Relaxed surfaces of CuSbGe3Te (P3m1)

Miller indices refer to the conventional cell with roughly a = 4.1 Å, c = 10.4 Å. A slab's termination, or an adsorbate's site, needn't be the most stable one. Unless it was free, the lattice is the bulk crystal's, which may come from another functional.

A (0001) slab (2 Cu, 6 Ge, 2 Sb and 2 Te atoms), relaxed in r2SCAN+rVV10 with the first 5 atoms held:
12
Lattice="4.149 0 0 -2.0745 3.5932 0 0 0 32.2195" pbc="T T F"
Ge 2.075 1.198 11.518
Te 2.075 1.198 14.134
Cu 0 0 14.847
Sb 0 0 17.373
Ge 0 2.395 18.554
Sb 0 0 7.126
Ge 0 2.395 8.331
Ge 0 2.395 10.785
Ge 0 2.395 21.017
Ge 2.075 1.198 21.75
Te 2.075 1.198 24.404
Cu 0 0 24.506
